Relaxed structures: Fm-3m NaBr(110) on Pnma SrZnO2(001)

4 cells of NaBr(110) on 5 of SrZnO2(001), with [001] along [100]; the film is strained by +0.0% and −1.7% in the plane and +0.5% along its normal. The learned potential PET-MAD placed the film on the substrate, for up to three pairs of terminations. DFT then relaxed up to 6 Å on each side of the interface, with the rest of the substrate held and the rest of the film rigid, and the same atoms of each slab alone.

The interface (36 Br, 36 Na, 80 O, 40 Sr and 40 Zn atoms), relaxed in r2SCAN+rVV10:
232
Lattice="0 5.7911 0 -16.6646 0 0 0 0 53.76" pbc="T T F"
O -14.164 4.408 6.883
O -10.831 4.408 6.883
O -7.499 4.408 6.883
O -4.166 4.408 6.883
O -0.833 4.408 6.883
Zn -15.831 3.937 7.581
Zn -12.498 3.937 7.581
Zn -9.165 3.937 7.581
Zn -5.832 3.937 7.581
Zn -2.499 3.937 7.581
Sr -14.165 0.884 7.836
Sr -10.832 0.884 7.836
Sr -7.499 0.884 7.836
Sr -4.166 0.884 7.836
Sr -0.833 0.884 7.836
O -15.832 2.442 8.882
O -12.499 2.442 8.882
O -9.166 2.442 8.882
O -5.834 2.442 8.882
O -2.501 2.442 8.882
O -15.833 5.423 9.206
O -12.5 5.423 9.206
O -9.167 5.423 9.206
O -5.834 5.423 9.206
O -2.501 5.423 9.206
Sr -14.165 3.903 10.32
Sr -10.832 3.903 10.32
Sr -7.499 3.903 10.32
Sr -4.166 3.903 10.32
Sr -0.833 3.903 10.32
Zn -15.83 1.105 10.443
Zn -12.497 1.105 10.443
Zn -9.165 1.105 10.443
Zn -5.832 1.105 10.443
Zn -2.499 1.105 10.443
O -14.164 1.493 11.42
O -10.831 1.493 11.42
O -7.498 1.493 11.42
O -4.165 1.493 11.42
O -0.832 1.493 11.42
O -15.831 4.286 12.307
O -12.498 4.286 12.307
O -9.165 4.286 12.307
O -5.833 4.286 12.307
O -2.5 4.286 12.307
Sr -15.831 1.783 13.338
Sr -12.498 1.783 13.338
Sr -9.165 1.783 13.338
Sr -5.833 1.783 13.338
Sr -2.5 1.783 13.338
Zn -14.165 4.606 13.324
Zn -10.832 4.606 13.324
Zn -7.499 4.606 13.324
Zn -4.166 4.606 13.324
Zn -0.833 4.606 13.324
O -14.165 0.29 14.594
O -10.832 0.29 14.594
O -7.499 0.29 14.594
O -4.166 0.29 14.594
O -0.833 0.29 14.594
O -14.165 3.185 14.766
O -10.832 3.185 14.766
O -7.499 3.185 14.766
O -4.166 3.185 14.766
O -0.833 3.185 14.766
Zn -14.165 1.711 16.035
Zn -10.832 1.711 16.035
Zn -7.499 1.711 16.035
Zn -4.166 1.711 16.035
Zn -0.833 1.711 16.035
Sr -15.831 4.679 16.021
Sr -12.498 4.679 16.021
Sr -9.165 4.679 16.021
Sr -5.833 4.679 16.021
Sr -2.5 4.679 16.021
O -15.831 1.391 17.053
O -12.498 1.391 17.053
O -9.165 1.391 17.053
O -5.833 1.391 17.053
O -2.5 1.391 17.053
O -14.165 4.4 17.966
O -10.832 4.4 17.966
O -7.499 4.4 17.966
O -4.166 4.4 17.966
O -0.833 4.4 17.966
Sr -14.165 1.112 18.997
Sr -10.832 1.112 18.997
Sr -7.499 1.112 18.997
Sr -4.166 1.112 18.997
Sr -0.833 1.112 18.997
Zn -15.831 4.08 18.983
Zn -12.498 4.08 18.983
Zn -9.165 4.08 18.983
Zn -5.833 4.08 18.983
Zn -2.5 4.08 18.983
O -15.831 2.606 20.253
O -12.498 2.606 20.253
O -9.165 2.606 20.253
O -5.833 2.606 20.253
O -2.5 2.606 20.253
O -15.831 5.501 20.425
O -12.498 5.501 20.425
O -9.165 5.501 20.425
O -5.833 5.501 20.425
O -2.5 5.501 20.425
Zn -15.831 1.185 21.695
Zn -12.498 1.185 21.695
Zn -9.165 1.185 21.695
Zn -5.833 1.185 21.695
Zn -2.5 1.185 21.695
Sr -14.165 4.008 21.68
Sr -10.832 4.008 21.68
Sr -7.499 4.008 21.68
Sr -4.166 4.008 21.68
Sr -0.833 4.008 21.68
O -14.165 1.505 22.712
O -10.832 1.505 22.712
O -7.499 1.505 22.712
O -4.166 1.505 22.712
O -0.833 1.505 22.712
O -15.809 4.298 23.615
O -12.484 4.289 23.608
O -9.181 4.289 23.608
O -5.856 4.298 23.615
O -2.5 4.301 23.611
Zn -14.13 4.682 24.599
Zn -10.833 4.676 24.623
Zn -7.535 4.683 24.598
Zn -4.183 4.695 24.564
Zn -0.817 4.695 24.565
Sr -15.818 1.879 24.667
Sr -12.491 1.868 24.656
Sr -9.175 1.868 24.656
Sr -5.847 1.879 24.667
Sr -2.5 1.885 24.672
O -4.183 0.373 25.812
O -0.817 0.373 25.812
O -14.134 0.359 25.852
O -10.833 0.352 25.875
O -7.532 0.36 25.851
O -14.139 3.317 26.124
O -10.833 3.322 26.142
O -7.527 3.317 26.124
O -4.18 3.325 26.104
O -0.821 3.325 26.105
Sr -2.5 4.859 27.148
Sr -15.829 4.848 27.195
Sr -5.836 4.849 27.192
Zn -10.833 1.787 27.341
Sr -12.506 4.814 27.338
Sr -9.159 4.815 27.335
Zn -14.105 1.799 27.366
Zn -7.561 1.8 27.366
Zn -4.199 1.818 27.378
Zn -0.801 1.818 27.378
O -5.864 1.372 28.15
O -2.5 1.374 28.085
O -15.801 1.372 28.153
O -12.474 1.378 28.275
O -9.192 1.378 28.273
Br -14.738 4.312 30.027
Br -10.827 4.315 30.011
Br -6.911 4.312 30.029
Na -10.825 1.418 30.054
Na -14.84 1.423 30.158
Na -6.809 1.423 30.16
Br -2.485 4.314 30.175
Na -2.488 1.434 30.262
Na -4.649 4.325 32.128
Na -0.326 4.325 32.128
Br -4.638 1.429 32.189
Br -0.341 1.429 32.192
Na -12.833 4.326 32.194
Na -8.814 4.326 32.193
Br -12.854 1.43 32.26
Br -8.793 1.43 32.26
Na -14.968 1.43 34.29
Na -10.823 1.431 34.318
Na -6.677 1.43 34.288
Na -2.49 1.43 34.26
Br -14.975 4.326 34.278
Br -10.823 4.326 34.32
Br -6.669 4.326 34.276
Br -2.49 4.325 34.254
Br -12.905 1.43 36.383
Br -8.739 1.43 36.383
Br -4.573 1.43 36.383
Br -0.407 1.43 36.383
Na -12.905 4.326 36.383
Na -8.739 4.326 36.383
Na -4.573 4.326 36.383
Na -0.407 4.326 36.383
Na -14.988 1.43 38.475
Na -10.822 1.43 38.475
Na -6.656 1.43 38.475
Na -2.49 1.43 38.475
Br -14.988 4.326 38.475
Br -10.822 4.326 38.475
Br -6.656 4.326 38.475
Br -2.49 4.326 38.475
Br -12.905 1.43 40.567
Br -8.739 1.43 40.567
Br -4.573 1.43 40.567
Br -0.407 1.43 40.567
Na -12.905 4.326 40.567
Na -8.739 4.326 40.567
Na -4.573 4.326 40.567
Na -0.407 4.326 40.567
Na -14.992 1.429 42.625
Na -10.826 1.429 42.625
Na -6.659 1.429 42.625
Na -2.493 1.429 42.625
Br -14.987 4.324 42.679
Br -10.82 4.324 42.679
Br -6.654 4.324 42.679
Br -2.488 4.324 42.679
Br -12.907 1.429 44.712
Br -8.741 1.429 44.712
Br -4.575 1.429 44.712
Br -0.409 1.429 44.712
Na -12.897 4.326 44.847
Na -8.731 4.326 44.847
Na -4.564 4.326 44.847
Na -0.398 4.326 44.847
Na -14.994 1.429 46.654
Na -10.827 1.429 46.654
Na -6.661 1.429 46.654
Na -2.495 1.429 46.654
Br -14.981 4.324 46.897
Br -10.815 4.324 46.897
Br -6.649 4.324 46.897
Br -2.483 4.324 46.897

The strained slab of Fm-3m NaBr(110) alone (36 Br and 36 Na atoms), relaxed in r2SCAN+rVV10:
72
Lattice="0 5.7911 0 -16.6646 0 0 0 0 30.24" pbc="T T F"
Br -14.986 4.332 6.702
Br -10.819 4.33 6.701
Br -6.653 4.329 6.698
Br -2.486 4.324 6.704
Na -14.992 1.437 6.937
Na -10.825 1.435 6.937
Na -6.659 1.434 6.933
Na -2.493 1.428 6.936
Na -12.903 4.331 8.736
Na -8.735 4.33 8.739
Na -4.572 4.327 8.736
Na -0.406 4.328 8.742
Br -12.907 1.435 8.883
Br -8.738 1.434 8.883
Br -4.575 1.432 8.881
Br -0.408 1.434 8.884
Br -14.987 4.33 10.919
Br -10.82 4.329 10.92
Br -6.654 4.329 10.917
Br -2.489 4.33 10.92
Na -14.987 1.435 10.971
Na -10.822 1.435 10.971
Na -6.655 1.435 10.971
Na -2.491 1.435 10.97
Br -12.904 1.436 13.028
Br -8.738 1.436 13.028
Br -4.572 1.436 13.028
Br -0.406 1.436 13.028
Na -12.904 4.332 13.028
Na -8.738 4.332 13.028
Na -4.572 4.332 13.028
Na -0.406 4.332 13.028
Na -14.987 1.436 15.12
Na -10.821 1.436 15.12
Na -6.655 1.436 15.12
Na -2.489 1.436 15.12
Br -14.987 4.332 15.12
Br -10.821 4.332 15.12
Br -6.655 4.332 15.12
Br -2.489 4.332 15.12
Br -12.904 1.436 17.212
Br -8.738 1.436 17.212
Br -4.572 1.436 17.212
Br -0.406 1.436 17.212
Na -12.904 4.332 17.212
Na -8.738 4.332 17.212
Na -4.572 4.332 17.212
Na -0.406 4.332 17.212
Na -14.991 1.435 19.27
Na -10.824 1.435 19.27
Na -6.658 1.435 19.27
Na -2.492 1.435 19.27
Br -14.985 4.33 19.324
Br -10.819 4.33 19.324
Br -6.653 4.33 19.324
Br -2.487 4.33 19.324
Br -12.906 1.435 21.357
Br -8.74 1.435 21.357
Br -4.574 1.435 21.357
Br -0.407 1.435 21.357
Na -12.896 4.332 21.492
Na -8.729 4.332 21.492
Na -4.563 4.332 21.492
Na -0.397 4.332 21.492
Na -14.992 1.435 23.299
Na -10.826 1.435 23.299
Na -6.66 1.435 23.299
Na -2.494 1.435 23.299
Br -14.98 4.33 23.542
Br -10.814 4.33 23.542
Br -6.648 4.33 23.542
Br -2.482 4.33 23.542
